Relaxed surfaces of SnTe4Cs4 (P-43m)

Miller indices refer to the conventional cell with roughly a = 7.5 Å. A slab's termination, or an adsorbate's site, needn't be the most stable one. Unless it was free, the lattice is the bulk crystal's, which may come from another functional.

A (100) slab (8 Cs, 2 Sn and 8 Te atoms), relaxed in r2SCAN+rVV10:
18
Lattice="7.6138 0 0 0 7.6138 0 0 0 28.3534" pbc="T T F"
Cs 2.246 2.246 8.262
Cs 5.368 5.368 8.262
Te 6.045 1.568 8.721
Te 1.568 6.045 8.721
Sn 0 0 10.353
Te 1.595 1.595 11.973
Te 6.019 6.019 11.973
Cs 5.442 2.172 12.542
Cs 2.172 5.442 12.542
Cs 2.172 2.172 15.811
Cs 5.442 5.442 15.811
Te 6.019 1.595 16.381
Te 1.595 6.019 16.381
Sn 0 0 18
Te 1.568 1.568 19.632
Te 6.045 6.045 19.632
Cs 5.368 2.246 20.092
Cs 2.246 5.368 20.092

A (310) slab (20 Cs, 5 Sn and 20 Te atoms), relaxed in r2SCAN+rVV10:
45
Lattice="7.6138 0 0 0 24.0768 0 0 0 31.5253" pbc="T T F"
Cs 5.074 20.483 8.236
Te 1.337 20.179 8.801
Cs 2.102 16.393 9.594
Te 5.906 17.137 9.896
Cs 5.361 13.413 10.736
Sn 7.492 19.172 10.884
Te 1.564 12.99 11.363
Te 5.946 21.231 11.884
Cs 2.304 9.26 12.111
Cs 2.149 21.846 12.283
Te 6.101 9.983 12.412
Te 1.509 18.175 12.91
Cs 5.546 6.234 13.065
Sn 0.031 12.014 13.433
Te 1.741 5.764 13.692
Cs 5.37 17.84 13.677
Cs 2.45 2.076 14.53
Te 6.035 14.022 14.457
Te 6.245 2.793 14.7
Cs 2.177 14.802 14.774
Cs 5.557 23.083 15.265
Te 1.687 11.053 15.447
Sn 0.171 4.815 15.763
Te 1.687 22.654 16.078
Cs 5.557 10.625 16.26
Te 6.245 6.837 16.825
Cs 2.177 18.906 16.751
Cs 2.45 7.555 16.995
Te 6.035 19.685 17.068
Te 1.741 3.867 17.833
Cs 5.37 15.868 17.848
Sn 0.031 21.693 18.092
Cs 5.546 3.397 18.46
Te 1.509 15.533 18.616
Te 6.101 23.725 19.113
Cs 2.149 11.861 19.242
Cs 2.304 0.37 19.414
Te 5.946 12.476 19.641
Te 1.564 20.717 20.163
Sn 7.492 14.536 20.641
Cs 5.361 20.294 20.789
Te 5.906 16.571 21.629
Cs 2.102 17.315 21.931
Te 1.337 13.529 22.724
Cs 5.074 13.225 23.289

A (210) slab (12 Cs, 3 Sn and 12 Te atoms), relaxed in r2SCAN+rVV10:
27
Lattice="7.6138 0 0 0 17.0249 0 0 0 29.039" pbc="T T F"
Cs 5.15 14.517 8.329
Te 1.413 14.298 8.922
Cs 2.189 10.652 10.19
Te 5.994 11.423 10.426
Sn 7.572 13.574 11.126
Cs 5.436 7.825 11.645
Te 6.028 15.745 11.845
Cs 2.227 16.424 12.141
Te 1.634 7.454 12.331
Te 1.624 12.869 13.249
Cs 2.354 3.93 13.697
Te 6.143 4.658 13.758
Cs 5.503 12.611 14.132
Sn 0.068 6.81 14.52
Cs 5.503 1.009 14.908
Te 6.143 8.962 15.281
Cs 2.354 9.69 15.342
Te 1.624 0.751 15.791
Te 1.634 6.166 16.708
Cs 2.227 14.221 16.898
Te 6.028 14.9 17.194
Cs 5.436 5.795 17.394
Sn 7.572 0.046 17.913
Te 5.994 2.197 18.613
Cs 2.189 2.968 18.849
Te 1.413 16.347 20.117
Cs 5.15 16.128 20.71

A (110) slab (12 Cs, 3 Sn and 12 Te atoms), relaxed in r2SCAN+rVV10:
27
Lattice="7.6138 0 0 0 10.7675 0 0 0 33.313" pbc="T T F"
Cs 5.187 0 8.305
Te 1.456 0 8.972
Sn 7.584 0 11.271
Te 6.032 2.28 11.265
Te 6.032 8.487 11.265
Cs 2.241 3.009 11.364
Cs 2.241 7.758 11.364
Te 1.59 0 13.541
Cs 5.516 5.384 13.523
Cs 5.451 0 14.36
Te 1.661 5.384 14.409
Cs 2.225 2.3 16.656
Te 6.066 3.128 16.656
Sn 0.04 5.384 16.656
Te 6.066 7.64 16.656
Cs 2.225 8.467 16.656
Te 1.661 5.384 18.904
Cs 5.451 0 18.953
Te 1.59 0 19.772
Cs 5.516 5.384 19.79
Cs 2.241 3.009 21.949
Cs 2.241 7.758 21.949
Sn 7.584 0 22.042
Te 6.032 2.28 22.048
Te 6.032 8.487 22.048
Te 1.456 0 24.341
Cs 5.187 0 25.008

A (411) slab (24 Cs, 6 Sn and 24 Te atoms), relaxed in r2SCAN+rVV10 with the first 27 atoms held:
54
Lattice="10.7675 0 0 0 22.8413 0 0 0 30.6925" pbc="T T F"
Sn 5.384 10.152 13.067
Cs 3.083 15.954 13.328
Cs 7.685 15.954 13.328
Te 2.257 4.544 13.357
Te 8.511 4.544 13.357
Te 0 13.632 13.53
Cs 5.384 2.18 13.574
Cs 0 1.443 13.834
Te 5.384 12.811 13.82
Sn 0 5.076 14.862
Cs 2.301 10.878 15.122
Cs 8.466 10.878 15.122
Te 3.127 22.309 15.152
Te 7.641 22.309 15.152
Te 5.384 8.556 15.324
Cs 0 19.945 15.368
Te 0 7.736 15.614
Cs 5.384 19.208 15.629
Sn 5.384 0 16.656
Cs 3.083 5.802 16.917
Cs 7.685 5.802 16.917
Te 2.257 17.233 16.947
Te 8.511 17.233 16.947
Te 0 3.48 17.119
Cs 5.384 14.869 17.163
Te 5.384 2.66 17.409
Cs 0 14.132 17.423
Cs 0 17.476 8.303
Te 2.233 14.8 9.744
Te 8.534 14.8 9.744
Cs 5.384 12.562 9.998
Cs 0 11.614 10.311
Sn 0 15.263 11.287
Te 3.17 9.628 11.518
Te 7.597 9.628 11.518
Cs 0 7.365 11.836
Te 0 17.914 12.037
Cs 5.384 6.475 12.107
Sn 0 17.801 18.45
Cs 2.24 0.725 18.646
Cs 8.528 0.725 18.646
Te 3.108 12.226 18.757
Te 7.659 12.226 18.757
Te 5.384 21.305 18.942
Cs 5.384 9.259 19.145
Te 0 20.438 19.242
Sn 5.384 12.798 20.232
Cs 3.15 18.562 20.44
Cs 7.617 18.562 20.44
Te 0 16.292 20.755
Te 5.384 15.477 20.977
Cs 2.335 13.636 22.204
Cs 8.433 13.636 22.204
Te 5.384 11.262 22.48
